Relaxed structures: Pm-3m TbHg(100) on P-43m Cu3TaSe4(100)

5 cells of TbHg(100) on 2 of Cu3TaSe4(100), with [02-1] along [011]; the film is strained by −3.8% and −3.8% in the plane and +5.0% along its normal. The learned potential PET-MAD placed the film on the substrate, for up to three pairs of terminations. DFT then relaxed up to 6 Å on each side of the interface, with the rest of the substrate held and the rest of the film rigid, and the same atoms of each slab alone.

The interface (24 Cu, 20 Hg, 32 Se, 8 Ta and 20 Tb atoms), relaxed in r2SCAN+rVV10:
104
Lattice="5.6194 5.6194 0 -5.6194 5.6194 0 0 0 50.4" pbc="T T F"
Cu 2.8 2.812 7.134
Se -1.388 4.231 8.226
Se 1.387 7.006 8.222
Se 1.371 1.375 8.263
Se 4.24 4.24 8.261
Ta 2.807 8.429 9.559
Ta 2.806 2.809 9.709
Cu -0.005 2.867 9.66
Cu -2.756 5.614 9.656
Cu 2.743 5.622 9.658
Cu 0 8.363 9.657
Se 4.202 7.028 11.019
Se 1.407 9.823 11.022
Se 1.39 4.224 11.098
Se -1.399 7.009 11.095
Cu -2.81 2.81 12.457
Cu 2.81 2.81 12.457
Se 1.397 1.397 13.854
Se -1.397 4.222 13.854
Se 4.222 4.222 13.854
Se 1.397 7.017 13.854
Ta -2.81 2.81 15.266
Cu 0 2.81 15.266
Ta 2.81 2.81 15.266
Cu -2.81 5.619 15.266
Cu 2.81 5.619 15.266
Cu 0 8.429 15.266
Se -1.397 1.397 16.679
Se -4.222 4.222 16.679
Se 1.397 4.222 16.679
Se -1.397 7.017 16.679
Cu -2.81 2.81 18.076
Cu 2.81 2.81 18.076
Se 1.397 1.397 19.473
Se -1.397 4.222 19.473
Se 4.222 4.222 19.473
Se 1.397 7.017 19.473
Ta -2.81 2.81 20.886
Cu 0 2.81 20.886
Ta 2.81 2.81 20.886
Cu -2.81 5.619 20.886
Cu 2.81 5.619 20.886
Cu 0 8.429 20.886
Se -1.397 1.397 22.298
Se -4.222 4.222 22.298
Se 1.397 4.222 22.298
Se -1.397 7.017 22.298
Cu 2.759 8.361 23.72
Cu -2.738 8.474 23.697
Se 1.357 1.451 24.935
Se 1.356 6.946 25.023
Se -1.576 4.193 25.098
Se -1.365 9.849 25.117
Cu -0.157 2.689 26.27
Cu -3.021 5.625 26.325
Cu 2.779 5.644 26.416
Ta 2.636 2.923 26.486
Cu 0.024 8.474 26.507
Ta 2.639 8.371 26.645
Se 4.403 6.749 27.826
Se -1.509 7.075 27.761
Se 0.92 4.209 27.87
Cu 1.184 6.833 28.263
Se -3.341 4.607 28.574
Tb 1.403 1.611 29.364
Tb -0.069 8.942 29.471
Tb 2.747 4.98 29.923
Tb -0.854 5.446 29.917
Tb -2.304 2.469 30.04
Hg 5.084 5.838 31.585
Hg -2.187 7.964 31.621
Hg 0.346 3.349 31.732
Hg 1.163 6.921 31.841
Hg -3.298 4.825 31.91
Tb -2.069 2.403 33.615
Tb 2.45 4.717 33.585
Tb 0.105 9.158 33.574
Tb -0.985 5.742 33.678
Tb 1.302 1.332 33.784
Hg 0.16 3.545 35.571
Hg -3.212 4.669 35.571
Hg 4.655 5.793 35.571
Hg 1.283 6.917 35.571
Hg -2.088 8.041 35.571
Tb 1.283 1.298 37.511
Tb -2.088 2.421 37.511
Tb 2.407 4.669 37.511
Tb -0.964 5.793 37.511
Tb 0.16 9.165 37.511
Hg 0.163 3.551 39.472
Hg -3.209 4.675 39.472
Hg 4.659 5.799 39.472
Hg 1.287 6.923 39.472
Hg -2.085 8.047 39.472
Tb 1.285 1.295 41.406
Tb -2.087 2.419 41.406
Tb 2.409 4.667 41.406
Tb -0.963 5.791 41.406
Tb 0.161 9.162 41.406
Hg 0.161 3.542 43.182
Hg -3.211 4.666 43.182
Hg 4.657 5.79 43.182
Hg 1.285 6.914 43.182
Hg -2.087 8.038 43.182

The strained slab of Pm-3m TbHg(100) alone (20 Hg and 20 Tb atoms), relaxed in r2SCAN+rVV10:
40
Lattice="5.6194 5.6194 0 -5.6194 5.6194 0 0 0 26.88" pbc="T T F"
Tb -2.052 2.418 6.871
Tb 2.444 4.667 6.871
Tb -0.928 5.789 6.867
Tb -4.299 6.916 6.868
Tb 0.194 9.163 6.867
Hg 0.196 3.544 8.663
Hg -3.177 4.669 8.66
Hg 4.694 5.792 8.663
Hg 1.318 6.917 8.66
Hg -2.051 8.038 8.662
Tb -2.053 2.42 10.615
Tb 2.444 4.668 10.614
Tb -0.928 5.791 10.614
Tb -4.299 6.915 10.616
Tb 0.196 9.163 10.615
Hg 0.195 3.544 12.519
Hg -3.176 4.668 12.519
Hg 4.691 5.791 12.519
Hg 1.319 6.915 12.519
Hg -2.052 8.039 12.519
Tb -2.052 2.42 14.458
Tb 2.443 4.668 14.458
Tb -0.928 5.791 14.458
Tb -4.3 6.915 14.458
Tb 0.196 9.163 14.458
Hg 0.199 3.55 16.419
Hg -3.173 4.673 16.419
Hg 4.694 5.797 16.419
Hg 1.323 6.921 16.419
Hg -2.049 8.045 16.419
Tb -2.051 2.417 18.354
Tb 2.445 4.665 18.354
Tb -0.927 5.789 18.354
Tb -4.299 6.913 18.354
Tb 0.197 9.161 18.354
Hg 0.197 3.541 20.129
Hg -3.175 4.664 20.129
Hg 4.693 5.788 20.129
Hg 1.321 6.912 20.129
Hg -2.051 8.036 20.129

The interface (24 Cu, 20 Hg, 32 Se, 8 Ta and 20 Tb atoms), relaxed in r2SCAN+rVV10:
104
Lattice="5.6194 5.6194 0 -5.6194 5.6194 0 0 0 50.4" pbc="T T F"
Cu 2.8 2.812 6.78
Se 1.371 1.375 7.909
Se -1.388 4.231 7.872
Se 4.24 4.24 7.907
Se 1.387 7.006 7.868
Ta 2.807 8.429 9.205
Cu -0.005 2.867 9.306
Cu -2.756 5.614 9.302
Cu 2.743 5.622 9.303
Cu 0 8.363 9.303
Ta 2.806 2.809 9.355
Se 1.39 4.224 10.744
Se -1.399 7.009 10.741
Se 4.202 7.028 10.665
Se 1.407 9.823 10.668
Cu -2.81 2.81 12.102
Cu 2.81 2.81 12.102
Se 1.397 1.397 13.5
Se -1.397 4.222 13.5
Se 4.222 4.222 13.5
Se 1.397 7.017 13.5
Ta -2.81 2.81 14.912
Cu 0 2.81 14.912
Ta 2.81 2.81 14.912
Cu -2.81 5.619 14.912
Cu 2.81 5.619 14.912
Cu 0 8.429 14.912
Se -1.397 1.397 16.325
Se -4.222 4.222 16.325
Se 1.397 4.222 16.325
Se -1.397 7.017 16.325
Cu -2.81 2.81 17.722
Cu 2.81 2.81 17.722
Se 1.397 1.397 19.119
Se -1.397 4.222 19.119
Se 4.222 4.222 19.119
Se 1.397 7.017 19.119
Ta -2.81 2.81 20.532
Cu 0 2.81 20.532
Ta 2.81 2.81 20.532
Cu -2.81 5.619 20.532
Cu 2.81 5.619 20.532
Cu 0 8.429 20.532
Se -1.397 1.397 21.944
Se -4.222 4.222 21.944
Se 1.397 4.222 21.944
Se -1.397 7.017 21.944
Cu -2.806 2.814 23.31
Cu -2.801 8.435 23.347
Se 1.403 1.424 24.736
Se -1.394 4.25 24.673
Se 1.407 7.002 24.681
Se -1.379 9.823 24.736
Ta -2.796 2.814 26.073
Cu 0.026 2.899 26.093
Cu -2.79 5.631 26.098
Cu 2.809 5.617 26.092
Cu -0.001 8.358 26.111
Ta -2.798 8.434 26.176
Se -1.362 1.422 27.459
Se 1.419 4.255 27.546
Se 1.408 9.818 27.483
Se -1.398 6.996 27.552
Cu -2.725 2.838 29.046
Hg -2.668 8.473 30.085
Hg -0.533 3.99 30.266
Hg -3.773 5.129 30.32
Hg 4.049 6.182 30.324
Hg 0.763 7.299 30.29
Tb 0.748 1.673 32.144
Tb -2.672 2.846 32.142
Tb 1.786 5.007 32.082
Tb -1.533 6.291 32.105
Tb -0.485 9.632 32.146
Hg 0.724 7.309 34.049
Hg -0.445 4.002 34.061
Hg -3.763 5.08 34.105
Hg 4.019 6.218 34.108
Hg -2.679 8.469 34.054
Tb 0.695 1.72 36.053
Tb -2.676 2.843 36.053
Tb 1.819 5.091 36.053
Tb -1.552 6.215 36.053
Tb -0.428 9.587 36.053
Hg -0.428 3.967 37.993
Hg -3.8 5.091 37.993
Hg 4.067 6.215 37.993
Hg 0.695 7.339 37.993
Hg -2.676 8.463 37.993
Tb 0.694 1.715 39.896
Tb -2.677 2.839 39.896
Tb 1.818 5.086 39.896
Tb -1.553 6.21 39.896
Tb -0.429 9.582 39.896
Hg -0.429 3.968 41.92
Hg -3.801 5.092 41.92
Hg 4.066 6.216 41.92
Hg 0.695 7.34 41.92
Hg -2.677 8.463 41.92
Tb 0.696 1.712 43.745
Tb -2.676 2.836 43.745
Tb 1.82 5.084 43.745
Tb -1.552 6.207 43.745
Tb -0.428 9.579 43.745

The strained slab of Pm-3m TbHg(100) alone (20 Hg and 20 Tb atoms), relaxed in r2SCAN+rVV10:
40
Lattice="5.6194 5.6194 0 -5.6194 5.6194 0 0 0 26.88" pbc="T T F"
Hg -0.412 3.977 6.688
Hg -3.783 5.1 6.688
Hg 4.084 6.224 6.688
Hg 0.712 7.348 6.688
Hg -2.66 8.472 6.688
Tb 0.712 1.729 8.495
Tb -2.66 2.853 8.495
Tb 1.836 5.1 8.495
Tb -1.536 6.224 8.495
Tb -0.412 9.596 8.495
Hg -0.412 3.979 10.445
Hg -3.784 5.103 10.445
Hg 4.083 6.227 10.445
Hg 0.712 7.351 10.445
Hg -2.66 8.474 10.445
Tb 0.711 1.73 12.429
Tb -2.66 2.853 12.429
Tb 1.835 5.101 12.429
Tb -1.537 6.225 12.429
Tb -0.413 9.597 12.429
Hg -0.413 3.977 14.368
Hg -3.784 5.101 14.368
Hg 4.083 6.225 14.368
Hg 0.711 7.349 14.368
Hg -2.661 8.473 14.368
Tb 0.71 1.725 16.272
Tb -2.661 2.849 16.272
Tb 1.834 5.097 16.272
Tb -1.538 6.221 16.272
Tb -0.414 9.592 16.272
Hg -0.413 3.978 18.295
Hg -3.785 5.102 18.295
Hg 4.082 6.226 18.295
Hg 0.71 7.35 18.295
Hg -2.661 8.474 18.295
Tb 0.711 1.722 20.12
Tb -2.66 2.846 20.12
Tb 1.835 5.094 20.12
Tb -1.536 6.218 20.12
Tb -0.413 9.589 20.12
